Relaxed point defects in HfTiO4 (I41/amd)

Each is one defect in a periodic cell, named by the atoms that it adds and removes. Nearby atoms may have rearranged, and its site needn't be the most stable one. Unless it was free, the lattice is the bulk crystal's, which may come from another functional.

One O vacancy (Hf16O63Ti16), relaxed in r2SCAN:
95
Lattice="6.7578 -6.7578 6.3795 13.5156 0 12.7591 -13.5156 13.5156 0" pbc="T T T"
O -4.691 5.077 0.416
O -11.458 11.846 0.408
O 0 0.516 1.082
O -6.758 7.108 1.138
Ti 0 1.769 2.377
Hf -3.381 5.069 2.396
Ti -6.758 8.413 2.362
Hf -10.124 11.834 2.403
O -1.316 1.776 3.605
O 1.316 1.776 3.605
O -8.067 8.452 3.601
O -5.449 8.452 3.601
O -3.374 6.381 4.348
O 3.365 -2.996 4.36
O 3.377 -0.374 4.353
O -3.388 3.761 4.362
O 0 3.786 5.263
O -6.758 10.472 5.42
Hf 0 1.706 5.55
Hf -6.758 8.379 5.506
Ti 3.392 -1.684 5.589
Ti -3.37 5.076 5.588
O 2.064 1.693 5.941
O -4.683 8.445 5.914
O 4.697 -1.721 6.837
O -2.072 5.074 6.848
O 2.072 5.074 6.848
O -4.697 11.794 6.837
Hf 6.758 -1.743 7.246
Ti 3.376 1.696 7.175
Hf 0 5.053 7.209
Ti -3.39 8.452 7.169
O 6.758 0.359 7.526
O 0 2.983 7.546
O 0 7.107 7.566
O 3.37 0.379 8.399
O 3.395 3.009 8.407
O -3.378 7.142 8.405
O -3.365 9.765 8.4
Ti 6.758 1.686 8.756
Hf 3.366 5.076 8.782
Ti 0 8.429 8.774
Hf -3.377 11.827 8.776
O 5.444 -1.676 9.156
O 8.072 -1.676 9.156
O -1.307 5.015 9.191
O 1.307 5.015 9.191
O 5.449 1.694 9.998
O 8.066 1.694 9.998
O -1.313 8.444 10.002
O 1.313 8.444 10.002
Hf 10.133 -5.063 10.363
Ti 6.758 -1.685 10.386
Hf 3.385 1.693 10.365
Ti 0 4.969 10.434
O 10.146 -2.997 10.742
O 10.131 -0.377 10.728
O 3.393 3.762 10.739
O 3.381 6.384 10.732
O 6.758 -0.365 11.598
O 6.758 3.777 11.587
O 0 6.348 11.555
O 0 10.471 11.598
Ti 10.128 -1.681 11.968
Hf 6.758 1.703 11.951
Ti 3.366 5.074 11.968
Hf 0 8.413 11.951
O 11.451 -5.084 12.334
O 4.692 1.685 12.331
O 8.823 1.685 12.331
O 2.064 8.431 12.334
O 11.458 -1.67 13.167
O 4.691 5.077 13.175
Ti 10.147 1.694 13.549
Hf 6.758 5.045 13.539
Hf 13.516 -1.65 13.562
Ti 3.382 8.454 13.554
O 13.516 -3.729 13.947
O 6.758 2.979 13.908
O 10.136 0.385 14.785
O 10.123 3.007 14.78
O 3.388 7.137 14.778
O 3.363 9.767 14.786
O 12.207 -1.642 15.489
O 14.824 -1.642 15.489
O 5.447 5.045 15.504
O 8.069 5.045 15.504
Hf 16.888 -5.065 16.745
Ti 13.516 -1.667 16.725
Hf 10.141 1.694 16.742
Ti 6.758 5.004 16.734
O 13.516 -0.353 17.937
O 6.758 6.321 17.958
O 18.199 -5.07 18.673
O 11.452 1.693 18.7
